Relaxed structures: Au(111) on CaCO3(10−14) (calcite structure)

The metal film is strained to fit the substrate, and the learned potential PET-MAD placed it. DFT then relaxed the substrate's upper half and the film's two nearest planes, with the rest of the film rigid.

The substrate's slab alone (12 C, 12 Ca and 36 O atoms), relaxed in r2SCAN+rVV10:
60
Lattice="-6.8274 -4.2417 0 5.2706 -8.4835 0 0 0 28.2718" pbc="T T F"
O -0.38 -8.112 5.501
O 3.876 -7.35 5.5
O -3.015 -3.87 5.501
O 1.241 -3.108 5.5
O -3.488 -9.5 6.097
O 1.256 -9.523 6.095
O -6.123 -5.259 6.097
O -1.379 -5.281 6.095
C -2.728 -10.549 6.18
C 0.654 -8.376 6.18
C -5.363 -6.307 6.18
C -1.981 -4.134 6.18
Ca 3.62 -9.492 6.256
Ca -2.414 -7.395 6.257
Ca 0.985 -5.25 6.256
Ca -5.049 -3.153 6.257
O -1.699 -10.497 6.98
O 1.159 -7.477 6.979
O -4.334 -6.256 6.98
O -1.476 -3.235 6.979
O 3.626 -8.748 8.449
O 0.991 -4.506 8.449
O -1.745 -7.721 8.451
O -4.381 -3.479 8.451
Ca -1.796 -9.934 9.227
O 0.55 -9.902 9.227
Ca 1.618 -7.813 9.227
C -1.407 -6.753 9.227
Ca -4.431 -5.693 9.227
O -2.085 -5.661 9.227
O 2.686 -5.724 9.227
C 2.007 -4.632 9.227
Ca -1.017 -3.572 9.227
C -4.042 -2.511 9.227
O 0.05 -1.483 9.227
C -0.628 -0.39 9.227
O -1.862 -12.146 10.003
O -4.46 -7.911 10.001
O -0.394 -6.892 10.003
O -3.019 -2.614 10.001
O -4.498 -4.935 11.441
O -0.377 -3.953 11.445
O -1.911 -9.747 11.534
O 1.747 -8.01 11.527
Ca -1.194 -12.387 12.181
Ca 2.334 -10.247 12.221
Ca -3.662 -8.216 12.22
Ca -0.33 -6.172 12.18
O -2.719 -6.042 12.222
C -3.432 -4.955 12.194
C 0.085 -2.991 12.197
O -0.57 -1.868 12.23
C -0.961 -9.407 12.366
C 2.457 -7.296 12.363
O -0.039 -10.27 12.61
O 2.078 -6.087 12.593
O -1.037 -8.264 12.924
O 3.446 -7.856 12.938
O -3.116 -3.941 12.882
O 1.137 -3.161 12.879

The substrate's slab alone (12 C, 12 Ca and 36 O atoms), relaxed in r2SCAN+rVV10:
60
Lattice="-6.8274 -4.2417 0 5.2706 -8.4835 0 0 0 28.2718" pbc="T T F"
O -0.38 -8.112 5.501
O 3.876 -7.35 5.5
O -3.015 -3.87 5.501
O 1.241 -3.108 5.5
O -3.488 -9.5 6.097
O 1.256 -9.523 6.095
O -6.123 -5.259 6.097
O -1.379 -5.281 6.095
C -2.728 -10.549 6.18
C 0.654 -8.376 6.18
C -5.363 -6.307 6.18
C -1.981 -4.134 6.18
Ca 3.62 -9.492 6.256
Ca -2.414 -7.395 6.257
Ca 0.985 -5.25 6.256
Ca -5.049 -3.153 6.257
O -1.699 -10.497 6.98
O 1.159 -7.477 6.979
O -4.334 -6.256 6.98
O -1.476 -3.235 6.979
O 3.626 -8.748 8.449
O 0.991 -4.506 8.449
O -1.745 -7.721 8.451
O -4.381 -3.479 8.451
Ca -1.796 -9.934 9.227
O 0.55 -9.902 9.227
Ca 1.618 -7.813 9.227
C -1.407 -6.753 9.227
Ca -4.431 -5.693 9.227
O -2.085 -5.661 9.227
O 2.686 -5.724 9.227
C 2.007 -4.632 9.227
Ca -1.017 -3.572 9.227
C -4.042 -2.511 9.227
O 0.05 -1.483 9.227
C -0.628 -0.39 9.227
O -1.847 -12.148 10.005
O -4.482 -7.907 10.005
O -0.389 -6.879 10.004
O -3.024 -2.637 10.004
O -1.884 -9.367 11.474
O 2.095 -8.16 11.468
O -4.519 -5.125 11.474
O -0.54 -3.918 11.468
Ca -1.18 -12.484 12.196
Ca -3.816 -8.242 12.196
Ca -0.382 -6.143 12.198
Ca -3.017 -1.901 12.198
C -0.853 -9.327 12.272
C 2.587 -7.261 12.274
C -3.489 -5.085 12.272
C -0.048 -3.02 12.274
O -0.101 -10.383 12.351
O -2.736 -6.141 12.351
O 1.981 -6.115 12.354
O -0.654 -1.874 12.354
O -0.617 -8.289 12.955
O 3.614 -7.523 12.965
O -3.252 -4.047 12.955
O 0.979 -3.281 12.965

The strained film alone (44 Au atoms), relaxed in r2SCAN+rVV10:
44
Lattice="-6.8274 -4.2417 0 5.2706 -8.4835 0 0 0 28.2718" pbc="T T F"
Au -0.804 -12.168 15.272
Au 1.199 -9.854 15.272
Au -1.621 -9.468 15.272
Au 3.203 -7.54 15.272
Au 0.383 -7.155 15.272
Au -2.438 -6.769 15.272
Au -5.258 -6.383 15.272
Au 2.386 -4.841 15.272
Au -0.434 -4.455 15.272
Au -3.254 -4.07 15.272
Au -1.251 -1.756 15.272
Au -0.343 -10.537 17.654
Au 4.481 -8.608 17.654
Au 1.661 -8.223 17.654
Au -1.16 -7.837 17.654
Au -3.98 -7.452 17.654
Au 3.664 -5.909 17.654
Au 0.844 -5.524 17.654
Au -1.976 -5.138 17.654
Au -4.797 -4.752 17.654
Au 0.027 -2.824 17.654
Au -2.793 -2.439 17.654
Au -1.912 -11.2 19.986
Au 2.912 -9.272 19.986
Au 0.092 -8.887 19.986
Au -2.729 -8.501 19.986
Au 2.095 -6.573 19.986
Au -0.725 -6.187 19.986
Au -3.545 -5.802 19.986
Au 1.278 -3.874 19.986
Au -1.542 -3.488 19.986
Au -4.362 -3.103 19.986
Au 0.462 -1.175 19.986
Au 1.304 -9.915 22.353
Au -1.516 -9.529 22.353
Au 3.308 -7.601 22.353
Au 0.487 -7.216 22.353
Au -2.333 -6.83 22.353
Au -5.153 -6.445 22.353
Au 2.491 -4.902 22.353
Au -0.33 -4.516 22.353
Au -3.15 -4.131 22.353
Au -5.97 -3.745 22.353
Au -1.146 -1.817 22.353
